Relaxed point defects in PSeSBrZn4 (I-4)

Each is one defect in a periodic cell, named by the atoms that it adds and removes. Nearby atoms may have rearranged, and its site needn't be the most stable one. Unless it was free, the lattice is the bulk crystal's, which may come from another functional.

One interstitial S atom (Br6P6S7Se6Zn24, charge -1, atomic moments summing to 0.7 μB), relaxed in r2SCAN:
49
Lattice="2.8266 -8.4798 -5.5408 2.8266 8.4798 -5.5408 8.4798 -2.8266 5.5408" pbc="T T T"
S 5.999 -2.787 -8.213
Zn 4.344 -3.88 -6.911
Zn 7.146 -1.551 -6.688
Zn 4.359 1.744 -6.733
Se 5.537 -5.643 -5.611
P 2.83 -2.808 -5.469
Se 5.669 0.032 -5.508
P 8.434 2.837 -5.476
P 2.839 2.872 -5.46
P 14.042 -2.957 -5.428
P 8.53 -2.846 -5.444
Zn 3.922 -7 -4.328
Zn 7.148 -4.296 -4.336
Zn 4.019 -1.283 -4.263
Zn 4.083 4.367 -4.28
Zn 12.919 -4.524 -4.185
Zn 9.736 -1.333 -4.247
Zn 7.273 1.355 -4.207
S 11.315 -5.744 -2.995
Br 5.647 -8.461 -2.784
S 2.857 -5.622 -2.764
S 8.141 -5.641 -2.779
Br 5.631 -2.761 -2.759
S 8.473 -0.029 -2.79
Br 5.606 2.799 -2.772
Br 11.34 -2.458 -2.672
S 2.842 -0.009 -2.725
Zn 9.808 -4.617 -1.424
Zn 7.054 4.527 -1.355
Zn 4.191 -4.447 -1.264
Zn 9.882 1.096 -1.338
Zn 9.769 -10.271 -1.214
Zn 7.026 -6.866 -1.22
Zn 1.465 -1.16 -1.215
Zn 7.2 -1.154 -1.186
Zn 4.143 1.193 -1.204
Se 8.496 2.836 -0.422
Se 8.479 -8.481 -0.054
Se 8.531 -2.889 -0.088
Se 2.878 -2.787 -0.023
P 5.722 0.096 0.033
Zn 10.117 -7.194 1.227
Zn 6.858 -4.117 1.21
Zn 10.133 -1.548 1.248
Zn 4.52 -1.427 1.222
Zn 6.856 1.662 1.278
Br 8.537 -5.66 2.721
S 5.607 -2.821 2.714
Br 8.46 -0.517 2.807

One interstitial Se atom (Br6P6S6Se7Zn24, charge -2), loosely relaxed in r2SCAN:
49
Lattice="2.8266 -8.4798 -5.5408 2.8266 8.4798 -5.5408 8.4798 -2.8266 5.5408" pbc="T T T"
S 5.649 2.819 -8.26
S 6.116 -2.674 -8.088
Zn 4.522 -3.795 -6.725
Zn 4.262 1.779 -6.685
Zn 7.171 -1.414 -6.573
Se 5.567 -5.678 -5.523
P 8.479 2.853 -5.492
P 13.996 -3.021 -5.382
P 8.542 -2.788 -5.415
Se 5.628 0.114 -5.444
P 2.949 -2.769 -5.347
Zn 3.886 -7.046 -4.293
Zn 7.212 -4.289 -4.307
Zn 12.834 -4.616 -4.238
Zn 9.79 -1.325 -4.207
Zn 7.308 1.388 -4.205
Zn 3.952 4.45 -4.246
Zn 4.031 -1.235 -4.126
Se 11.622 -6.29 -3.134
Br 5.492 2.805 -2.867
Br 5.693 -8.385 -2.761
S 8.319 -5.63 -2.816
S 8.474 -0.032 -2.798
Br 5.657 -2.808 -2.721
Br 11.357 -2.608 -2.655
S 2.8 0.055 -2.703
Zn 10.138 -4.814 -1.551
Zn 6.85 4.612 -1.529
Zn 9.741 1.227 -1.308
Zn 9.658 -10.383 -1.152
Zn 7.14 -6.797 -1.229
Zn 4.158 -4.467 -1.225
Zn 7.245 -1.204 -1.173
Zn 1.414 -1.137 -1.243
Zn 4.139 1.219 -1.221
Se 8.282 2.984 -0.626
Se 8.577 -2.955 -0.16
Se 8.524 -8.46 -0.005
Se 2.816 -2.779 -0.042
P 5.72 0.079 -0.047
P 11.202 0.128 0.073
Zn 6.891 1.698 1.067
Zn 6.849 -4.032 1.172
Zn 10.06 -1.536 1.209
Zn 4.48 -1.383 1.155
Zn 10.175 -7.132 1.281
Br 8.508 -5.623 2.721
S 5.508 -2.776 2.651
Br 8.34 -0.846 2.82

One interstitial Se atom (Br6P6S6Se7Zn24, charge -1, atomic moments summing to 0.7 μB), relaxed in r2SCAN:
49
Lattice="2.8266 -8.4798 -5.5408 2.8266 8.4798 -5.5408 8.4798 -2.8266 5.5408" pbc="T T T"
S 6.088 -2.744 -8.147
Zn 4.47 -3.846 -6.796
Zn 4.32 1.778 -6.722
Zn 7.198 -1.469 -6.643
Se 5.567 -5.668 -5.588
P 2.852 -2.793 -5.452
Se 5.66 0.071 -5.505
P 8.446 2.839 -5.487
P 2.797 2.904 -5.45
P 14.048 -2.962 -5.432
P 8.542 -2.816 -5.419
Zn 3.913 -7.001 -4.322
Zn 7.158 -4.271 -4.326
Zn 4.036 -1.268 -4.253
Zn 4.048 4.383 -4.26
Zn 9.767 -1.319 -4.229
Zn 7.284 1.369 -4.207
Zn 13.014 -4.484 -4.11
Se 11.405 -5.895 -3.026
Br 5.674 -8.438 -2.791
S 2.843 -5.628 -2.761
S 8.167 -5.629 -2.792
Br 5.626 -2.775 -2.761
S 8.477 -0.022 -2.793
Br 5.577 2.794 -2.792
S 8.391 5.643 -2.839
Br 11.343 -2.487 -2.651
S 2.817 -0.016 -2.742
Zn 9.831 -4.613 -1.413
Zn 6.996 4.538 -1.375
Zn 4.185 -4.46 -1.265
Zn 9.841 1.135 -1.324
Zn 4.134 1.174 -1.251
Zn 9.736 -10.323 -1.218
Zn 7.053 -6.856 -1.222
Zn 1.451 -1.178 -1.231
Zn 7.205 -1.164 -1.207
Se 8.438 2.867 -0.456
Se 8.497 -8.485 -0.056
Se 8.526 -2.896 -0.104
Se 2.847 -2.81 -0.041
P 5.687 0.054 -0.007
Zn 10.13 -7.183 1.227
Zn 6.849 -4.111 1.208
Zn 4.495 -1.462 1.193
Zn 10.111 -1.542 1.239
Zn 6.777 1.662 1.183
Br 8.523 -5.654 2.716
Br 8.403 -0.639 2.79

One interstitial P atom (Br6P7S6Se6Zn24, charge +1), loosely relaxed in r2SCAN:
49
Lattice="2.8266 -8.4798 -5.5408 2.8266 8.4798 -5.5408 8.4798 -2.8266 5.5408" pbc="T T T"
P 5.632 -0.008 -11.007
Br 8.463 -0.021 -8.264
S 5.687 -2.838 -8.216
S 5.553 2.84 -8.248
Zn 4.344 -4.057 -6.758
Zn 4.12 1.73 -6.782
Zn 7.004 -1.632 -6.727
P 8.461 -2.994 -5.591
P 2.848 -2.836 -5.575
Se 5.454 -0.003 -5.645
Se 11.299 -0.018 -5.553
Se 5.613 -5.7 -5.469
P 8.422 2.851 -5.525
Se 5.686 5.618 -5.459
P 2.782 2.812 -5.173
Zn 9.688 -1.486 -4.465
Zn 7.086 1.326 -4.504
Zn 3.951 -6.977 -4.201
Zn 7.187 -4.297 -4.211
Zn 4.022 -1.437 -4.21
Zn 13.044 -4.263 -4.096
Zn 4.111 4.377 -4.13
Zn 9.441 -6.961 -4.037
S 8.211 -0.226 -3.204
Br 5.604 -2.853 -2.746
Br 11.23 -2.75 -2.739
Zn 9.741 1.356 -2.677
Br 5.681 2.718 -2.726
S 8.494 5.58 -2.71
S 8.364 -5.553 -2.626
S 2.907 -0.119 -2.613
Zn 4.166 -4.437 -1.317
Zn 7.155 4.34 -1.278
Zn 9.817 -10.166 -1.228
Zn 7.08 -6.851 -1.194
Zn 9.805 -4.436 -1.188
Zn 4.172 1.151 -1.118
Zn 1.563 -1.164 -1.049
Zn 7.665 -0.637 -0.887
P 9.484 0.913 -0.476
Se 8.52 -2.75 0.034
P 5.701 0.003 0.103
Se 8.467 2.812 0.393
Zn 6.779 -4.034 1.134
Zn 10.201 -7.203 1.172
Zn 4.532 -1.53 1.317
Zn 10.127 -1.672 1.518
Br 8.623 -5.492 2.558
Br 8.467 -0.071 2.885

One interstitial P atom (Br6P7S6Se6Zn24, charge +3), relaxed in r2SCAN:
49
Lattice="2.8266 -8.4798 -5.5408 2.8266 8.4798 -5.5408 8.4798 -2.8266 5.5408" pbc="T T T"
P 5.708 0.019 -10.871
S 5.501 -2.823 -8.315
S 5.674 2.855 -8.205
Zn 4.215 -4.046 -6.816
Zn 6.939 -1.795 -6.84
Zn 4.312 1.608 -6.803
P 8.504 -2.898 -5.651
Se 5.612 -0.136 -5.674
Se 5.593 -5.632 -5.531
Se 11.299 0.027 -5.317
P 8.179 2.986 -5.018
Se 5.789 5.421 -5.002
Zn 7.317 -4.371 -4.396
Zn 7.344 0.884 -4.426
Zn 3.533 4.338 -4.359
Zn 12.819 -4.319 -4.303
Zn 9.628 -1.493 -4.271
Zn 3.989 -1.374 -4.293
Zn 4.061 -6.903 -4.171
P 6.783 3.885 -3.621
Br 5.154 2.315 -3.145
S 8.504 -5.597 -2.799
Br 11.278 -2.866 -2.775
S 8.425 -0.184 -2.777
S 2.788 -0.002 -2.804
Br 5.602 -2.906 -2.732
Br 11.343 2.864 -2.677
Br 5.727 -8.383 -2.632
Zn 7.621 -7.226 -1.566
Zn 1.148 -0.832 -1.524
Zn 4.228 -4.474 -1.264
Zn 7.038 -1.276 -1.253
Zn 9.651 1.12 -1.32
Zn 7.325 4.622 -1.335
Zn 9.82 -4.474 -1.224
Zn 10.016 -9.908 -1.017
Zn 3.921 1.033 -1.04
P 11.184 -0.059 -0.157
Se 8.45 2.841 -0.112
P 11.277 -5.672 0.02
Se 8.435 -2.866 -0.032
P 5.636 0.013 -0.009
Zn 10.059 -1.507 1.195
Zn 6.828 1.561 1.165
Zn 10.185 -7.097 1.372
Zn 7.002 -4.067 1.443
Zn 4.662 -1.366 1.466
Br 8.488 0.039 2.74
S 5.973 -2.566 2.928

One interstitial P atom (Br6P7S6Se6Zn24, charge -1), relaxed in r2SCAN:
49
Lattice="2.8266 -8.4798 -5.5408 2.8266 8.4798 -5.5408 8.4798 -2.8266 5.5408" pbc="T T T"
S 5.927 -3.172 -8.341
Zn 4.342 1.338 -7.501
Zn 7.101 -1.727 -6.903
Zn 4.412 -4.067 -6.809
P 3.017 2.595 -5.884
Zn 10.848 -3.372 -5.844
Se 5.642 -0.086 -5.8
P 3.018 -8.099 -5.69
Se 5.895 -5.587 -5.617
P 8.629 -2.777 -5.609
P 8.44 2.885 -5.482
Zn 4.131 4.012 -4.484
Zn 4.246 -6.727 -4.352
Zn 4.032 -1.312 -4.416
Zn 7.114 1.352 -4.42
Zn 7.505 -4.245 -4.318
P 12.663 -2.731 -4.271
Zn 9.442 -1.126 -4.3
Zn 12.881 -4.925 -3.999
Br 5.712 -2.799 -2.857
Br 5.639 -8.43 -2.791
S 8.435 -5.735 -2.805
S 3.013 -5.504 -2.84
S 2.838 -0.045 -2.837
S 8.28 0.123 -2.786
Br 5.645 2.711 -2.845
S 8.528 5.773 -2.591
Br 10.364 -2.697 -2.477
Zn 9.967 -9.78 -1.436
Zn 4.228 1.134 -1.378
Zn 4.224 -4.36 -1.251
Zn 9.853 1.014 -1.316
Zn 7.108 -6.751 -1.2
Zn 9.624 -4.597 -1.159
Zn 1.49 -1.191 -1.242
Zn 7.142 -1.238 -1.232
P 11.35 -5.663 -0.114
Se 8.517 2.632 -0.072
Se 8.459 -8.352 0.017
Se 2.832 -2.803 0.028
P 5.6 -0.082 -0.008
Se 8.337 -2.91 0.154
Zn 10.267 -1.632 0.998
Zn 10.208 -7.122 1.208
Zn 6.792 1.455 1.167
Zn 4.466 -1.505 1.371
Zn 6.702 -4.148 1.462
Br 8.64 0.093 2.577
Br 8.519 -5.642 2.802

One interstitial P atom (Br6P7S6Se6Zn24, charge -3), loosely relaxed in r2SCAN:
49
Lattice="2.8266 -8.4798 -5.5408 2.8266 8.4798 -5.5408 8.4798 -2.8266 5.5408" pbc="T T T"
S 5.646 2.841 -8.268
S 6.165 -2.646 -8.022
Zn 4.459 -3.887 -6.861
Zn 4.258 1.794 -6.689
Zn 7.194 -1.385 -6.518
Se 5.572 -5.677 -5.51
Se 11.318 0.016 -5.511
P 8.463 2.893 -5.467
P 2.942 -2.793 -5.431
P 8.542 -2.773 -5.365
Se 5.626 0.14 -5.434
P 13.974 -3.042 -5.339
Zn 3.888 -7.05 -4.291
Zn 7.244 -4.324 -4.284
Zn 12.859 -4.679 -4.202
Zn 3.989 -1.241 -4.203
Zn 7.299 1.416 -4.178
Zn 3.897 4.502 -4.23
Zn 9.776 -1.319 -4.137
P 11.855 -6.499 -3.354
Br 5.453 2.819 -2.882
S 8.37 -5.655 -2.807
S 8.454 -0.004 -2.764
Br 5.702 -8.339 -2.724
Br 5.628 -2.811 -2.736
S 2.783 0.042 -2.729
Br 11.34 -2.602 -2.613
Zn 10.523 -5.187 -1.959
Zn 6.777 4.635 -1.534
Zn 1.372 -1.123 -1.258
Zn 9.716 1.278 -1.262
Zn 7.182 -6.72 -1.179
Zn 4.15 -4.432 -1.23
Zn 4.109 1.218 -1.233
Zn 9.59 -10.438 -1.09
Zn 7.222 -1.18 -1.128
Se 8.228 3.031 -0.653
Se 8.53 -2.905 -0.123
Se 2.795 -2.752 -0.039
P 5.706 0.128 -0.044
P 11.2 0.142 0.073
Zn 4.45 -1.325 1.146
Zn 7.042 1.609 1.114
Zn 10.175 -7.116 1.243
Zn 6.799 -3.943 1.179
Zn 9.987 -1.48 1.23
Br 8.504 -5.625 2.72
S 5.441 -2.722 2.666
Br 8.353 -0.872 2.995

One interstitial P atom (Br6P7S6Se6Zn24, charge +2, atomic moments summing to 0.6 μB), loosely relaxed in r2SCAN:
49
Lattice="2.8266 -8.4798 -5.5408 2.8266 8.4798 -5.5408 8.4798 -2.8266 5.5408" pbc="T T T"
P 5.642 0.01 -11
Br 8.48 -0.02 -8.256
S 5.671 -2.843 -8.195
S 5.565 2.839 -8.232
Zn 4.161 1.642 -6.83
Zn 4.348 -4.048 -6.697
Zn 7.014 -1.616 -6.743
P 8.445 -2.974 -5.567
Se 5.471 -0.018 -5.619
P 2.846 -2.824 -5.526
Se 11.306 -0.011 -5.541
P 8.453 2.84 -5.531
Se 5.688 5.638 -5.478
Se 5.62 -5.696 -5.445
P 2.819 2.867 -5.256
Zn 9.712 -1.478 -4.469
Zn 7.091 1.34 -4.518
Zn 3.97 -6.979 -4.175
Zn 7.196 -4.312 -4.196
Zn 4.027 -1.423 -4.176
Zn 9.498 -6.972 -4.069
Zn 13.078 -4.29 -4.121
Zn 4.108 4.434 -4.13
S 8.21 -0.228 -3.181
Br 11.243 -2.783 -2.751
Br 5.661 2.748 -2.765
S 8.411 -5.574 -2.653
Br 5.624 -2.848 -2.724
S 2.895 -0.043 -2.65
Zn 9.696 1.326 -2.655
S 8.49 5.622 -2.729
Zn 7.076 4.421 -1.37
Zn 4.172 -4.441 -1.292
Zn 9.817 -10.158 -1.218
Zn 7.116 -6.848 -1.212
Zn 9.819 -4.468 -1.192
Zn 4.167 1.197 -1.141
Zn 1.609 -1.094 -1.033
Zn 7.52 -0.824 -0.964
P 9.408 0.785 -0.355
Se 8.528 -2.793 0.048
P 5.687 0.027 0.078
Se 8.517 2.799 0.282
Zn 10.206 -7.21 1.193
Zn 6.77 -4.05 1.162
Zn 4.507 -1.498 1.302
Zn 10.075 -1.609 1.504
Br 8.553 -5.56 2.679
Br 8.47 -0.047 2.895

One interstitial P atom (Br6P7S6Se6Zn24, charge -2, atomic moments summing to 0.6 μB), relaxed in r2SCAN:
49
Lattice="2.8266 -8.4798 -5.5408 2.8266 8.4798 -5.5408 8.4798 -2.8266 5.5408" pbc="T T T"
S 6.091 -2.738 -8.147
Zn 4.341 -3.877 -6.955
Zn 4.352 1.788 -6.707
Zn 7.2 -1.504 -6.632
Se 5.521 -5.639 -5.629
P 2.863 -2.8 -5.454
Se 5.663 0.057 -5.489
P 14.023 -2.984 -5.392
P 8.56 -2.846 -5.417
P 8.433 2.843 -5.449
P 2.813 2.912 -5.448
Zn 3.914 -7 -4.338
Zn 7.143 -4.298 -4.345
Zn 4.034 4.424 -4.263
Zn 4.01 -1.283 -4.241
Zn 9.771 -1.328 -4.236
Zn 7.272 1.36 -4.181
Zn 12.897 -4.509 -4.092
P 11.365 -5.849 -3.032
Br 5.66 -8.444 -2.783
S 8.092 -5.649 -2.791
S 8.481 -0.038 -2.792
Br 5.56 2.79 -2.802
S 8.396 5.651 -2.847
S 2.873 -5.62 -2.748
Br 5.636 -2.766 -2.744
Br 11.372 -2.402 -2.651
S 2.832 0.001 -2.719
Zn 9.907 -4.686 -1.541
Zn 7.009 4.507 -1.388
Zn 9.84 1.135 -1.322
Zn 9.732 -10.337 -1.195
Zn 7.02 -6.848 -1.212
Zn 4.198 -4.44 -1.249
Zn 7.208 -1.166 -1.179
Zn 1.432 -1.149 -1.227
Zn 4.134 1.197 -1.204
Se 8.454 2.862 -0.489
Se 8.495 -8.471 -0.058
Se 8.562 -2.919 -0.145
Se 2.858 -2.776 -0.039
P 5.722 0.098 0.019
Zn 10.156 -7.175 1.226
Zn 6.884 -4.098 1.199
Zn 10.118 -1.55 1.226
Zn 4.522 -1.425 1.195
Zn 6.883 1.622 1.295
Br 8.538 -5.65 2.713
Br 8.404 -0.676 2.787

One interstitial Zn atom (Br6P6S6Se6Zn25, charge +2), relaxed in r2SCAN:
49
Lattice="2.8266 -8.4798 -5.5408 2.8266 8.4798 -5.5408 8.4798 -2.8266 5.5408" pbc="T T T"
P 5.648 -0.011 -11.04
S 5.65 -2.809 -8.277
Zn 6.991 -1.605 -6.81
Zn 4.342 1.673 -6.775
Zn 4.458 -3.885 -6.629
P 8.48 -2.782 -5.554
Se 5.662 -5.654 -5.477
P 2.829 -2.809 -5.481
Se 5.64 0.004 -5.549
Se 11.273 0.044 -5.496
P 2.83 2.836 -5.537
P 8.446 2.82 -5.55
Se 5.593 5.63 -5.546
Zn 3.959 -6.953 -4.272
Zn 7.299 -4.26 -4.293
Zn 4.019 -1.288 -4.277
Zn 9.645 -1.308 -4.28
Zn 7.288 1.303 -4.316
Zn 3.956 4.334 -4.255
Zn 12.947 -4.309 -4.229
Br 5.651 -8.446 -2.765
S 2.813 -5.627 -2.758
S 8.444 -5.608 -2.766
Br 5.65 -2.815 -2.766
Br 11.279 -2.822 -2.76
S 8.471 0.022 -2.775
Br 11.289 2.837 -2.75
S 2.849 -0.016 -2.711
Br 5.649 2.809 -2.739
Zn 9.965 -4.563 -1.399
Zn 7.089 -1.18 -1.416
Zn 4.114 1.279 -1.283
Zn 7.144 -6.813 -1.236
Zn 4.13 -4.469 -1.238
Zn 1.46 -1.183 -1.237
Zn 9.802 1.153 -1.25
Zn 7.102 4.422 -1.187
Zn 9.728 -10.138 -1.059
Se 8.469 -2.815 0.03
P 5.635 -0.004 0.011
Se 8.502 2.835 -0.005
Zn 6.75 1.672 1.173
Zn 10.114 -7.141 1.278
Zn 6.84 -4.291 1.301
Zn 10.26 -1.541 1.255
Zn 4.229 -1.445 1.255
Zn 7.004 -1.351 1.367
S 5.653 -2.761 2.754
Br 8.464 0.001 2.83

One interstitial Zn atom (Br6P6S6Se6Zn25, charge +1, atomic moments summing to 0.6 μB), relaxed in r2SCAN:
49
Lattice="2.8266 -8.4798 -5.5408 2.8266 8.4798 -5.5408 8.4798 -2.8266 5.5408" pbc="T T T"
S 5.713 -2.727 -8.303
Zn 7.014 -1.584 -6.77
Zn 4.338 1.665 -6.805
Zn 4.482 -3.839 -6.682
P 2.841 2.845 -5.564
P 8.442 2.792 -5.58
Se 5.582 5.63 -5.598
Se 5.683 -5.622 -5.464
P 2.86 -2.787 -5.467
P 8.446 -2.796 -5.486
Se 5.632 0.018 -5.534
Zn 3.943 -6.949 -4.355
Zn 12.942 -4.294 -4.282
Zn 9.68 -1.315 -4.28
Zn 7.285 1.309 -4.301
Zn 3.956 4.351 -4.271
Zn 7.296 -4.275 -4.207
Zn 4.002 -1.255 -4.242
Br 5.646 -8.461 -2.805
S 2.815 -5.651 -2.793
Br 11.295 -2.824 -2.757
S 8.473 0.014 -2.771
Br 11.264 2.821 -2.792
S 8.252 5.498 -2.788
S 8.477 -5.633 -2.726
Br 5.632 -2.798 -2.724
S 2.83 0.023 -2.701
Br 5.587 2.758 -2.748
Zn 9.688 -10.213 -1.313
Zn 4.125 -4.489 -1.267
Zn 9.897 -4.517 -1.285
Zn 1.431 -1.188 -1.275
Zn 7.123 -1.19 -1.343
Zn 9.793 1.179 -1.25
Zn 7.148 -6.86 -1.242
Zn 4.129 1.24 -1.213
Zn 6.978 4.361 -1.184
Se 8.487 -8.497 -0.027
Se 8.472 2.84 -0.006
Se 8.466 -2.811 0.06
P 5.668 -0.023 0.062
Zn 10.132 -7.169 1.221
Zn 4.274 -1.516 1.243
Zn 6.777 -4.267 1.277
Zn 10.226 -1.466 1.288
Zn 6.839 1.602 1.267
Zn 7.048 -1.291 1.623
Br 8.798 0.321 2.806
P 8.422 -2.808 5.487

Br in place of one Zn atom (Br7P6S6Se6Zn23, charge +1), relaxed in r2SCAN:
48
Lattice="2.8266 -8.4798 -5.5408 2.8266 8.4798 -5.5408 8.4798 -2.8266 5.5408" pbc="T T T"
S 5.671 -2.696 -8.337
Br 8.624 -0.124 -8.213
S 5.382 2.961 -8.078
Zn 4.337 -3.87 -6.839
Zn 7.025 -1.568 -6.798
Zn 4.242 1.627 -6.629
Se 5.909 -5.463 -5.798
P 8.446 -2.859 -5.559
P 2.82 -2.845 -5.503
Se 5.648 -0.01 -5.506
Se 11.295 -0.027 -5.507
Se 5.639 5.676 -5.509
Br 3.78 -6.858 -4.749
Zn 9.636 -1.359 -4.279
Zn 4.02 -1.346 -4.279
Zn 7.326 1.314 -4.305
Zn 3.961 4.382 -4.286
Zn 7.339 -4.285 -4.157
Zn 12.902 -4.252 -4.238
Br 5.654 -2.863 -2.752
Br 11.311 -2.826 -2.764
S 2.834 0.003 -2.769
S 8.489 -0.007 -2.774
Br 5.695 2.839 -2.842
Br 11.253 2.869 -2.767
S 8.414 5.618 -2.843
S 8.502 -5.667 -2.743
Zn 9.659 -10.053 -1.418
Zn 4.283 1.153 -1.368
Zn 7.14 -6.895 -1.27
Zn 1.561 -1.281 -1.341
Zn 7.173 -1.184 -1.255
Zn 7.114 4.465 -1.298
Zn 4.107 -4.507 -1.191
Zn 9.812 -4.487 -1.217
Zn 9.791 1.174 -1.248
P 5.662 -5.681 -0.03
Se 8.48 -2.829 0.004
P 5.689 0.011 -0.009
Se 8.504 2.887 -0.019
P 11.223 0.027 0.098
Zn 6.809 -4.153 1.2
Zn 6.838 1.546 1.224
Zn 10.082 -7.148 1.29
Zn 10.064 -1.501 1.31
Zn 4.453 -1.432 1.255
Br 8.447 0.029 2.802
P 8.349 -2.894 5.274

Br in place of one Zn atom (Br7P6S6Se6Zn23, charge -1), relaxed in r2SCAN:
48
Lattice="2.8266 -8.4798 -5.5408 2.8266 8.4798 -5.5408 8.4798 -2.8266 5.5408" pbc="T T T"
S 5.656 -2.724 -8.34
S 5.496 3.258 -7.971
Zn 7.054 -1.541 -6.857
Zn 4.501 -3.944 -6.712
Zn 4.327 1.81 -6.689
Se 5.702 -5.641 -5.558
P 2.883 -2.805 -5.57
P 8.491 -2.776 -5.567
Se 5.662 0.063 -5.587
Se 5.645 5.757 -5.439
Zn 12.804 -4.511 -4.38
Zn 7.357 -4.374 -4.412
Zn 4.044 -1.292 -4.318
Zn 9.721 -1.319 -4.323
Zn 7.341 1.341 -4.337
Zn 3.967 4.387 -4.303
Br 3.111 -7.382 -4.237
Br 5.675 2.847 -2.855
S 8.514 -5.623 -2.784
Br 5.683 -2.783 -2.793
Br 11.305 -2.838 -2.805
S 2.878 0.037 -2.786
S 8.496 -0.009 -2.813
Br 11.246 2.858 -2.782
Br 5.867 -8.505 -2.663
Zn 9.688 -10.122 -1.395
Zn 7.211 -6.832 -1.263
Zn 9.873 -4.451 -1.29
Zn 1.608 -1.204 -1.323
Zn 7.168 -1.196 -1.291
Zn 9.775 1.166 -1.273
Zn 7.096 4.5 -1.323
Zn 4.185 1.274 -1.239
Zn 4.249 -4.327 -1.129
P 11.06 5.334 -0.328
P 5.662 -0.014 -0.058
Se 8.325 2.749 -0.082
Se 8.56 -8.462 0.011
P 5.721 -5.644 -0.013
Se 8.504 -2.828 -0.015
P 11.208 0.032 0.084
Zn 10.263 -7.163 1.249
Zn 6.874 -4.16 1.248
Zn 10.059 -1.483 1.323
Zn 4.445 -1.382 1.286
Zn 6.77 1.445 1.272
S 5.585 -2.849 2.668
Br 8.427 -0.018 2.812

S in place of one Zn atom (Br6P6S7Se6Zn23, charge +2), loosely relaxed in r2SCAN:
48
Lattice="2.8266 -8.4798 -5.5408 2.8266 8.4798 -5.5408 8.4798 -2.8266 5.5408" pbc="T T T"
S 5.543 2.788 -8.421
S 5.679 -2.811 -8.333
Br 8.724 -0.31 -8.129
Zn 4.24 -3.935 -6.879
Zn 7.013 -1.696 -6.772
Zn 4.317 1.505 -6.776
Se 5.562 -5.633 -5.555
P 2.89 2.842 -5.6
P 8.461 2.814 -5.569
P 2.818 -8.275 -5.521
P 8.432 -2.955 -5.515
Se 5.681 -0.045 -5.531
Se 11.24 -0.03 -5.49
S 3.936 -6.999 -4.284
Zn 9.562 -1.391 -4.268
Zn 4.014 -1.338 -4.274
Zn 7.287 1.343 -4.283
Zn 4.031 4.33 -4.303
Zn 12.935 -4.253 -4.181
Zn 7.267 -4.363 -4.147
Br 5.633 -2.834 -2.773
Br 11.307 -2.85 -2.769
S 2.828 0.05 -2.791
S 8.486 0.029 -2.778
Br 5.631 2.836 -2.761
S 8.543 5.599 -2.758
S 8.475 -5.704 -2.728
Zn 9.74 -9.971 -1.361
Zn 7.091 -6.91 -1.276
Zn 4.175 -4.455 -1.28
Zn 7.16 -1.13 -1.267
Zn 4.221 1.139 -1.31
Zn 9.842 1.195 -1.279
Zn 7.169 4.457 -1.251
Zn 9.758 -4.481 -1.226
Zn 1.597 -1.117 -1.233
P 11.286 -5.632 0.009
Se 2.84 -2.807 -0.013
Se 8.467 -2.8 -0.031
P 5.685 0.031 0.019
Se 8.575 2.875 0.007
Zn 10.012 -7.096 1.177
Zn 6.856 -4.173 1.212
Zn 10.146 -1.503 1.163
Zn 6.865 1.562 1.235
Zn 4.554 -1.513 1.278
Br 8.505 -0.013 2.747
Br 8.511 -5.543 2.828

S in place of one Zn atom (Br6P6S7Se6Zn23, charge +1, atomic moments summing to 0.7 μB), loosely relaxed in r2SCAN:
48
Lattice="2.8266 -8.4798 -5.5408 2.8266 8.4798 -5.5408 8.4798 -2.8266 5.5408" pbc="T T T"
S 5.69 -2.777 -8.32
S 5.431 2.823 -8.281
Br 8.684 -0.24 -8.171
Zn 4.288 -3.953 -6.867
Zn 7.038 -1.661 -6.774
Zn 4.268 1.528 -6.701
Se 5.696 -5.61 -5.703
P 8.468 -2.904 -5.511
Se 5.667 -0.048 -5.513
Se 11.265 -0.01 -5.504
P 2.829 2.841 -5.521
S 3.862 -6.879 -4.377
Zn 4.007 -1.363 -4.272
Zn 9.614 -1.361 -4.278
Zn 7.309 1.321 -4.3
Zn 4.019 4.343 -4.284
Zn 7.287 -4.37 -4.228
Zn 12.967 -4.253 -4.208
S 8.474 -5.701 -2.759
Br 5.633 -2.876 -2.776
Br 11.308 -2.859 -2.754
S 2.835 0.012 -2.773
S 8.5 0.018 -2.771
Br 5.685 2.834 -2.794
Zn 9.745 -10.015 -1.339
Zn 7.102 -6.907 -1.294
Zn 4.12 -4.5 -1.276
Zn 7.181 -1.165 -1.262
Zn 4.244 1.149 -1.318
Zn 9.841 1.199 -1.269
Zn 7.178 4.485 -1.255
Zn 9.776 -4.519 -1.238
Zn 1.575 -1.119 -1.201
P 11.286 -11.128 0.01
P 5.636 -5.675 -0.045
P 11.3 -5.668 0.007
Se 2.834 -2.81 0.002
Se 8.478 -2.838 -0.023
P 5.693 0.002 0.002
Se 8.561 2.882 0.008
Zn 10.042 -7.114 1.224
Zn 6.834 -4.184 1.209
Zn 10.12 -1.524 1.225
Zn 6.863 1.542 1.222
Zn 4.517 -1.486 1.289
Br 8.488 -5.548 2.828
S 5.702 -2.863 2.759
Br 8.48 -0.012 2.755
